Relaxed structures: R-3m RbLaO2(0001) on I-42d AgAlTe2(103)

12 cells of RbLaO2(0001) on 2 of AgAlTe2(103), with [1-100] along [010]; the film is strained by +0.7% and −1.7% in the plane and +0.4% along its normal. The learned potential PET-MAD placed the film on the substrate, for up to three pairs of terminations. DFT then relaxed up to 6 Å on each side of the interface, with the rest of the substrate held and the rest of the film rigid, and the same atoms of each slab alone.

The interface (24 Ag, 24 Al, 36 La, 72 O, 36 Rb and 48 Te atoms), relaxed in r2SCAN+rVV10:
240
Lattice="6.3378 0 0 0 22.4993 0 0 0 53.76" pbc="T T F"
Te 1.028 9.081 6.71
Te 4.196 20.33 6.71
Te 1.5 4.655 7.252
Te 4.669 15.904 7.252
Ag 2.883 10.661 7.688
Ag 6.052 21.911 7.688
Ag 2.533 7.132 7.997
Ag 5.701 18.381 7.997
Al 2.686 3.055 8.722
Al 5.854 14.305 8.722
Te 1.832 0.604 8.773
Te 5 11.854 8.773
Al 0.073 9.588 9.023
Al 3.242 20.837 9.023
Te 4.787 7.553 9.575
Te 1.618 18.802 9.575
Ag 0.35 5.369 9.675
Ag 3.518 16.618 9.675
Te 4.675 3.336 10.354
Te 1.506 14.586 10.354
Ag 6.251 1.049 10.786
Ag 3.082 12.299 10.786
Te 1.576 10.008 11.155
Te 4.745 21.258 11.155
Al 3.219 8.01 11.618
Al 0.05 19.259 11.618
Te 1.713 5.897 12.054
Te 4.882 17.147 12.054
Al 3.169 3.754 12.477
Al 0 15.004 12.477
Te 1.584 1.72 12.97
Te 4.753 12.97 12.97
Ag 0 10.718 13.325
Ag 3.169 21.968 13.325
Te 4.625 8.575 13.748
Te 1.456 19.825 13.748
Ag 0 6.432 14.172
Ag 3.169 17.682 14.172
Te 4.753 4.181 14.526
Te 1.584 15.43 14.526
Al 0 2.146 15.019
Al 3.169 13.396 15.019
Te 4.882 0.003 15.442
Te 1.713 11.253 15.442
Al 3.169 9.11 15.866
Al 0 20.36 15.866
Te 1.584 7.076 16.358
Te 4.753 18.325 16.358
Ag 3.169 4.824 16.713
Ag 0 16.074 16.713
Te 1.456 2.681 17.137
Te 4.625 13.931 17.137
Ag 3.169 0.538 17.56
Ag 0 11.788 17.56
Te 4.753 9.536 17.915
Te 1.584 20.786 17.915
Al 0 7.502 18.407
Al 3.169 18.752 18.407
Te 4.882 5.359 18.831
Te 1.713 16.609 18.831
Al 0 3.216 19.255
Al 3.169 14.466 19.255
Te 4.753 1.182 19.747
Te 1.584 12.431 19.747
Ag 3.169 10.18 20.102
Ag 0 21.429 20.102
Te 1.456 8.037 20.525
Te 4.625 19.286 20.525
Ag 3.169 5.894 20.949
Ag 0 17.144 20.949
Te 1.608 3.6 21.318
Te 4.766 14.841 21.298
Al 3.238 1.585 21.82
Al 0 12.775 21.777
Te 4.821 10.666 22.219
Te 1.698 21.972 22.211
Al 0.028 8.586 22.672
Al 3.205 19.87 22.674
Te 4.989 6.355 23.117
Te 1.867 17.595 23.057
Ag 3.209 15.027 23.615
Ag 0.337 4.06 23.774
Al 5.778 17.871 23.88
Te 4.563 2.117 23.997
Al 2.552 6.582 24.048
Te 1.239 13.146 24.024
Te 4.979 20.251 24.548
Ag 0.545 0.259 24.595
Te 1.732 8.988 24.608
Ag 3.619 11.339 24.613
Al 2.227 2.486 25.223
Al 5.218 13.551 25.171
Te 4.85 16.124 25.586
Te 1.822 4.991 25.977
Te 1.455 0.988 27.055
Te 4.369 12.2 27.102
Rb 5.061 7.375 27.94
Rb 1.218 10.603 27.913
Rb 1.397 14.911 27.886
Rb 5.001 3.47 27.987
Rb 4.707 22.121 28.006
Rb 5.093 18.549 28.104
O 6.123 5.418 29.808
O 6.08 1.641 29.875
O 3.16 7.304 29.93
O 6.242 9.146 29.873
O 0.001 12.908 29.948
O 6.263 16.653 29.9
O 6.098 20.402 29.897
O 3.149 3.521 30.013
O 3.001 11.016 29.957
O 3.004 14.809 30.007
O 3.162 18.548 30.011
O 3.119 22.27 30.095
La 0.956 3.541 30.933
La 4.114 12.914 30.898
La 0.974 7.284 30.958
La 0.977 18.527 31.001
La 0.926 22.274 30.956
La 4.122 5.424 31.131
La 4.122 9.181 31.05
La 4.122 16.629 31.069
La 4.101 1.667 31.205
La 0.945 11.05 31.201
La 0.938 14.778 31.206
La 4.111 20.392 31.245
O 1.956 5.399 32.228
O 1.928 1.68 32.255
O 5.235 3.564 32.322
O 5.223 7.313 32.286
O 2.002 9.12 32.292
O 5.156 11.063 32.292
O 2.033 12.898 32.331
O 5.149 14.748 32.306
O 2.002 16.69 32.318
O 5.226 18.489 32.332
O 1.933 20.409 32.291
O 5.226 22.282 32.37
Rb 6.228 1.659 34.332
Rb 3.059 3.534 34.332
Rb 6.228 5.409 34.332
Rb 3.059 7.284 34.332
Rb 6.228 9.159 34.332
Rb 3.059 11.034 34.332
Rb 6.228 12.909 34.332
Rb 3.059 14.783 34.332
Rb 6.228 16.658 34.332
Rb 3.059 18.533 34.332
Rb 6.228 20.408 34.332
Rb 3.059 22.283 34.332
O 4.118 1.659 36.389
O 0.949 3.534 36.389
O 4.118 5.409 36.389
O 0.949 7.284 36.389
O 4.118 9.159 36.389
O 0.949 11.034 36.389
O 4.118 12.909 36.389
O 0.949 14.784 36.389
O 4.118 16.659 36.389
O 0.949 18.534 36.389
O 4.118 20.409 36.389
O 0.949 22.284 36.389
La 2.003 1.659 37.591
La 5.172 3.534 37.591
La 2.003 5.409 37.591
La 5.172 7.284 37.591
La 2.003 9.159 37.591
La 5.172 11.034 37.591
La 2.003 12.909 37.591
La 5.172 14.783 37.591
La 2.003 16.658 37.591
La 5.172 18.533 37.591
La 2.003 20.408 37.591
La 5.172 22.283 37.591
O 6.225 1.659 38.793
O 3.057 3.534 38.793
O 6.225 5.409 38.793
O 3.057 7.284 38.793
O 6.225 9.159 38.793
O 3.057 11.033 38.793
O 6.225 12.908 38.793
O 3.057 14.783 38.793
O 6.225 16.658 38.793
O 3.057 18.533 38.793
O 6.225 20.408 38.793
O 3.057 22.283 38.793
Rb 4.115 1.659 40.85
Rb 0.946 3.534 40.85
Rb 4.115 5.409 40.85
Rb 0.946 7.284 40.85
Rb 4.115 9.159 40.85
Rb 0.946 11.034 40.85
Rb 4.115 12.909 40.85
Rb 0.946 14.783 40.85
Rb 4.115 16.658 40.85
Rb 0.946 18.533 40.85
Rb 4.115 20.408 40.85
Rb 0.946 22.283 40.85
O 5.107 3.529 42.822
O 5.107 7.278 42.822
O 5.107 11.028 42.822
O 5.107 14.778 42.822
O 5.107 18.528 42.822
O 5.107 22.278 42.822
O 2.061 1.652 42.909
O 2.061 5.402 42.909
O 2.061 9.152 42.909
O 2.061 12.902 42.909
O 2.061 16.652 42.909
O 2.061 20.402 42.909
La 6.223 1.653 43.976
La 6.223 5.403 43.976
La 6.223 9.153 43.976
La 6.223 12.903 43.976
La 6.223 16.653 43.976
La 6.223 20.403 43.976
La 3.039 3.529 44.207
La 3.039 7.278 44.207
La 3.039 11.028 44.207
La 3.039 14.778 44.207
La 3.039 18.528 44.207
La 3.039 22.278 44.207
O 0.855 3.527 45.148
O 0.855 7.277 45.148
O 0.855 11.027 45.148
O 0.855 14.777 45.148
O 0.855 18.526 45.148
O 0.855 22.276 45.148
O 4.214 1.653 45.343
O 4.214 5.403 45.343
O 4.214 9.153 45.343
O 4.214 12.903 45.343
O 4.214 16.653 45.343
O 4.214 20.403 45.343
Rb 5.351 3.531 47.118
Rb 5.351 7.281 47.118
Rb 5.351 11.031 47.118
Rb 5.351 14.78 47.118
Rb 5.351 18.53 47.118
Rb 5.351 22.28 47.118

The strained slab of R-3m RbLaO2(0001) alone (36 La, 72 O and 36 Rb atoms), relaxed in r2SCAN+rVV10:
144
Lattice="6.3378 0 0 0 22.4993 0 0 0 33.6" pbc="T T F"
Rb 4.985 3.536 7.331
Rb 4.986 7.286 7.33
Rb 4.986 11.036 7.33
Rb 4.984 14.786 7.331
Rb 4.985 18.535 7.33
Rb 4.986 22.286 7.33
O 6.101 1.661 8.992
O 6.101 5.411 8.992
O 6.101 9.161 8.992
O 6.101 12.911 8.992
O 6.101 16.661 8.992
O 6.101 20.411 8.992
O 3.163 3.536 9.218
O 3.163 7.286 9.218
O 3.163 11.036 9.218
O 3.163 14.786 9.218
O 3.163 18.536 9.218
O 3.163 22.286 9.218
La 0.968 3.536 10.162
La 0.969 7.286 10.162
La 0.969 11.036 10.162
La 0.968 14.786 10.162
La 0.968 18.536 10.162
La 0.969 22.286 10.162
La 4.12 1.661 10.422
La 4.12 5.411 10.422
La 4.12 9.161 10.421
La 4.12 12.911 10.422
La 4.12 16.661 10.422
La 4.12 20.411 10.422
O 1.926 1.661 11.433
O 1.926 5.411 11.434
O 1.926 9.161 11.433
O 1.926 12.911 11.433
O 1.926 16.661 11.434
O 1.926 20.411 11.433
O 5.245 3.536 11.537
O 5.245 7.286 11.536
O 5.245 11.036 11.536
O 5.245 14.786 11.537
O 5.245 18.536 11.536
O 5.245 22.286 11.536
Rb 6.232 1.661 13.544
Rb 3.064 3.536 13.544
Rb 6.232 5.411 13.544
Rb 3.064 7.286 13.544
Rb 6.232 9.161 13.544
Rb 3.064 11.036 13.544
Rb 6.232 12.911 13.544
Rb 3.064 14.785 13.544
Rb 6.232 16.66 13.544
Rb 3.064 18.535 13.544
Rb 6.232 20.41 13.544
Rb 3.064 22.285 13.544
O 4.122 1.661 15.601
O 0.954 3.536 15.601
O 4.122 5.411 15.601
O 0.954 7.286 15.601
O 4.122 9.161 15.601
O 0.954 11.036 15.601
O 4.122 12.911 15.601
O 0.954 14.786 15.601
O 4.122 16.661 15.601
O 0.954 18.536 15.601
O 4.122 20.411 15.601
O 0.954 22.286 15.601
La 2.007 1.661 16.803
La 5.176 3.536 16.803
La 2.007 5.411 16.803
La 5.176 7.286 16.803
La 2.007 9.161 16.803
La 5.176 11.036 16.803
La 2.007 12.911 16.803
La 5.176 14.785 16.803
La 2.007 16.66 16.803
La 5.176 18.535 16.803
La 2.007 20.41 16.803
La 5.176 22.285 16.803
O 6.23 1.661 18.005
O 3.061 3.536 18.005
O 6.23 5.411 18.005
O 3.061 7.286 18.005
O 6.23 9.161 18.005
O 3.061 11.035 18.005
O 6.23 12.91 18.005
O 3.061 14.785 18.005
O 6.23 16.66 18.005
O 3.061 18.535 18.005
O 6.23 20.41 18.005
O 3.061 22.285 18.005
Rb 4.12 1.661 20.062
Rb 0.951 3.536 20.062
Rb 4.12 5.411 20.062
Rb 0.951 7.286 20.062
Rb 4.12 9.161 20.062
Rb 0.951 11.036 20.062
Rb 4.12 12.911 20.062
Rb 0.951 14.785 20.062
Rb 4.12 16.66 20.062
Rb 0.951 18.535 20.062
Rb 4.12 20.41 20.062
Rb 0.951 22.285 20.062
O 5.112 3.531 22.034
O 5.112 7.28 22.034
O 5.112 11.03 22.034
O 5.112 14.78 22.034
O 5.112 18.53 22.034
O 5.112 22.28 22.034
O 2.066 1.654 22.121
O 2.066 5.404 22.121
O 2.066 9.154 22.121
O 2.066 12.904 22.121
O 2.066 16.654 22.121
O 2.066 20.404 22.121
La 6.228 1.655 23.188
La 6.228 5.405 23.188
La 6.228 9.155 23.188
La 6.228 12.905 23.188
La 6.228 16.655 23.188
La 6.228 20.405 23.188
La 3.043 3.531 23.418
La 3.043 7.28 23.418
La 3.043 11.03 23.418
La 3.043 14.78 23.418
La 3.043 18.53 23.418
La 3.043 22.28 23.418
O 0.86 3.529 24.359
O 0.86 7.279 24.359
O 0.86 11.029 24.359
O 0.86 14.779 24.359
O 0.86 18.528 24.359
O 0.86 22.278 24.359
O 4.219 1.655 24.555
O 4.219 5.405 24.555
O 4.219 9.155 24.555
O 4.219 12.905 24.555
O 4.219 16.655 24.555
O 4.219 20.405 24.555
Rb 5.355 3.533 26.33
Rb 5.355 7.283 26.33
Rb 5.355 11.033 26.33
Rb 5.355 14.783 26.33
Rb 5.355 18.532 26.33
Rb 5.355 22.282 26.33

The interface (24 Ag, 24 Al, 36 La, 72 O, 36 Rb and 48 Te atoms), relaxed in r2SCAN+rVV10:
240
Lattice="6.3378 0 0 0 22.4993 0 0 0 56" pbc="T T F"
Te 4.644 10.504 7.411
Te 1.475 21.754 7.411
Te 4.879 6.382 8.44
Te 1.71 17.632 8.44
Al 5.755 8.826 8.802
Al 2.586 20.075 8.802
Te 4.734 2.262 9.571
Te 1.565 13.512 9.571
Ag 0.257 0.035 9.726
Ag 3.426 11.284 9.726
Al 5.943 4.503 9.825
Al 2.774 15.752 9.825
Te 1.458 9.203 10.377
Te 4.627 20.453 10.377
Ag 3.272 7.072 10.647
Ag 0.103 18.322 10.647
Te 1.724 4.788 11.228
Te 4.893 16.037 11.228
Al 3.191 2.597 11.649
Al 0.022 13.847 11.649
Te 1.681 0.517 12.079
Te 4.85 11.766 12.079
Al 0.025 9.657 12.514
Al 3.194 20.906 12.514
Te 4.749 7.63 12.979
Te 1.581 18.879 12.979
Ag 0 5.362 13.355
Ag 3.169 16.612 13.355
Te 4.625 3.219 13.779
Te 1.456 14.469 13.779
Ag 0 1.076 14.202
Ag 3.169 12.326 14.202
Te 1.584 10.074 14.557
Te 4.753 21.324 14.557
Al 3.169 8.04 15.049
Al 0 19.29 15.049
Te 1.713 5.897 15.473
Te 4.882 17.147 15.473
Al 3.169 3.754 15.897
Al 0 15.004 15.897
Te 1.584 1.72 16.389
Te 4.753 12.97 16.389
Ag 0 10.718 16.744
Ag 3.169 21.968 16.744
Te 4.625 8.575 17.167
Te 1.456 19.825 17.167
Ag 0 6.432 17.591
Ag 3.169 17.682 17.591
Te 4.753 4.181 17.946
Te 1.584 15.43 17.946
Al 0 2.146 18.438
Al 3.169 13.396 18.438
Te 4.882 0.003 18.862
Te 1.713 11.253 18.862
Al 3.169 9.11 19.285
Al 0 20.36 19.285
Te 1.584 7.076 19.778
Te 4.753 18.325 19.778
Ag 3.169 4.824 20.133
Ag 0 16.074 20.133
Te 1.456 2.681 20.556
Te 4.625 13.931 20.556
Ag 3.169 0.538 20.98
Ag 0 11.788 20.98
Te 4.753 9.536 21.334
Te 1.584 20.786 21.334
Al 0 7.502 21.827
Al 3.169 18.752 21.827
Te 4.882 5.359 22.25
Te 1.713 16.609 22.25
Al 0.026 3.236 22.686
Al 3.211 14.484 22.687
Te 1.697 12.345 23.149
Te 4.789 1.161 23.206
Ag 0.281 21.37 23.841
Ag 3.452 9.973 23.883
Te 4.537 19.401 23.944
Te 1.326 8.035 24.017
Ag 0.237 17.461 24.503
Ag 3.505 6.11 24.581
Te 4.931 15.013 24.618
Te 1.632 3.814 24.689
Al 2.099 19.629 24.958
Al 5.225 8.243 25.081
Al 3.226 1.762 25.341
Al 0.144 12.914 25.262
Ag 3.095 12.481 25.712
Ag 6.071 1.29 25.89
Te 5.175 10.765 26.095
Te 1.895 22.093 26.105
Ag 5.627 4.358 26.169
Ag 2.703 15.44 26.212
Te 1.697 17.931 26.808
Te 4.581 6.763 27.087
Te 1.282 13.452 27.518
Te 4.255 2.403 27.614
Rb 0.771 9.128 29.448
Rb 0.947 5.223 29.476
Rb 4.526 12.653 29.478
Rb 0.948 1.439 29.554
Rb 0.543 16.326 29.63
Rb 0.777 20.219 29.554
O 6.046 7.109 31.33
O 6.069 3.344 31.354
O 5.892 10.868 31.415
O 5.982 18.337 31.417
O 6.04 22.093 31.391
O 2.668 5.214 31.548
O 2.647 8.983 31.477
O 5.858 14.553 31.489
O 2.625 16.458 31.538
O 2.666 1.469 31.599
O 2.805 12.715 31.577
O 2.634 20.227 31.577
La 4.864 5.225 32.425
La 4.863 1.475 32.454
La 4.837 8.97 32.462
La 4.833 20.22 32.487
La 1.687 10.858 32.581
La 1.68 14.563 32.599
La 4.804 16.463 32.553
La 1.702 3.357 32.727
La 1.69 7.113 32.67
La 1.665 18.332 32.7
La 1.689 22.092 32.744
La 4.865 12.712 32.762
O 3.861 7.087 33.746
O 3.887 3.36 33.76
O 0.579 8.996 33.815
O 3.803 10.79 33.831
O 0.563 16.437 33.848
O 3.83 18.355 33.804
O 3.872 22.1 33.786
O 0.569 1.478 33.883
O 0.572 5.244 33.852
O 0.644 12.708 33.897
O 3.786 14.619 33.866
O 0.557 20.206 33.88
Rb 2.74 1.469 35.858
Rb 5.909 3.344 35.858
Rb 2.74 5.219 35.858
Rb 5.909 7.094 35.858
Rb 2.74 8.969 35.858
Rb 5.909 10.844 35.858
Rb 2.74 12.719 35.858
Rb 5.909 14.594 35.858
Rb 2.74 16.469 35.858
Rb 5.909 18.344 35.858
Rb 2.74 20.219 35.858
Rb 5.909 22.094 35.858
O 4.85 1.47 37.915
O 1.681 3.345 37.915
O 4.85 5.22 37.915
O 1.681 7.094 37.915
O 4.85 8.969 37.915
O 1.681 10.844 37.915
O 4.85 12.719 37.915
O 1.681 14.594 37.915
O 4.85 16.469 37.915
O 1.681 18.344 37.915
O 4.85 20.219 37.915
O 1.681 22.094 37.915
La 0.627 1.469 39.117
La 3.796 3.344 39.117
La 0.627 5.219 39.117
La 3.796 7.094 39.117
La 0.627 8.969 39.117
La 3.796 10.844 39.117
La 0.627 12.719 39.117
La 3.796 14.594 39.117
La 0.627 16.469 39.117
La 3.796 18.344 39.117
La 0.627 20.219 39.117
La 3.796 22.094 39.117
O 2.742 1.469 40.319
O 5.911 3.344 40.319
O 2.742 5.219 40.319
O 5.911 7.094 40.319
O 2.742 8.969 40.319
O 5.911 10.844 40.319
O 2.742 12.719 40.319
O 5.911 14.594 40.319
O 2.742 16.469 40.319
O 5.911 18.344 40.319
O 2.742 20.219 40.319
O 5.911 22.094 40.319
Rb 4.852 1.469 42.376
Rb 1.683 3.344 42.376
Rb 4.852 5.219 42.376
Rb 1.683 7.094 42.376
Rb 4.852 8.969 42.376
Rb 1.683 10.844 42.376
Rb 4.852 12.719 42.376
Rb 1.683 14.594 42.376
Rb 4.852 16.469 42.376
Rb 1.683 18.344 42.376
Rb 4.852 20.219 42.376
Rb 1.683 22.094 42.376
O 0.692 1.464 44.348
O 0.692 5.214 44.348
O 0.692 8.964 44.348
O 0.692 12.714 44.348
O 0.692 16.464 44.348
O 0.692 20.213 44.348
O 3.737 3.337 44.435
O 3.737 7.087 44.435
O 3.737 10.837 44.435
O 3.737 14.587 44.435
O 3.737 18.337 44.435
O 3.737 22.087 44.435
La 5.913 3.339 45.502
La 5.913 7.089 45.502
La 5.913 10.839 45.502
La 5.913 14.588 45.502
La 5.913 18.338 45.502
La 5.913 22.088 45.502
La 2.76 1.464 45.733
La 2.76 5.214 45.733
La 2.76 8.964 45.733
La 2.76 12.714 45.733
La 2.76 16.464 45.733
La 2.76 20.214 45.733
O 4.943 1.462 46.673
O 4.943 5.212 46.673
O 4.943 8.962 46.673
O 4.943 12.712 46.673
O 4.943 16.462 46.673
O 4.943 20.212 46.673
O 1.585 3.339 46.869
O 1.585 7.089 46.869
O 1.585 10.839 46.869
O 1.585 14.589 46.869
O 1.585 18.338 46.869
O 1.585 22.088 46.869
Rb 0.448 1.466 48.645
Rb 0.448 5.216 48.645
Rb 0.448 8.966 48.645
Rb 0.448 12.716 48.645
Rb 0.448 16.466 48.645
Rb 0.448 20.216 48.645
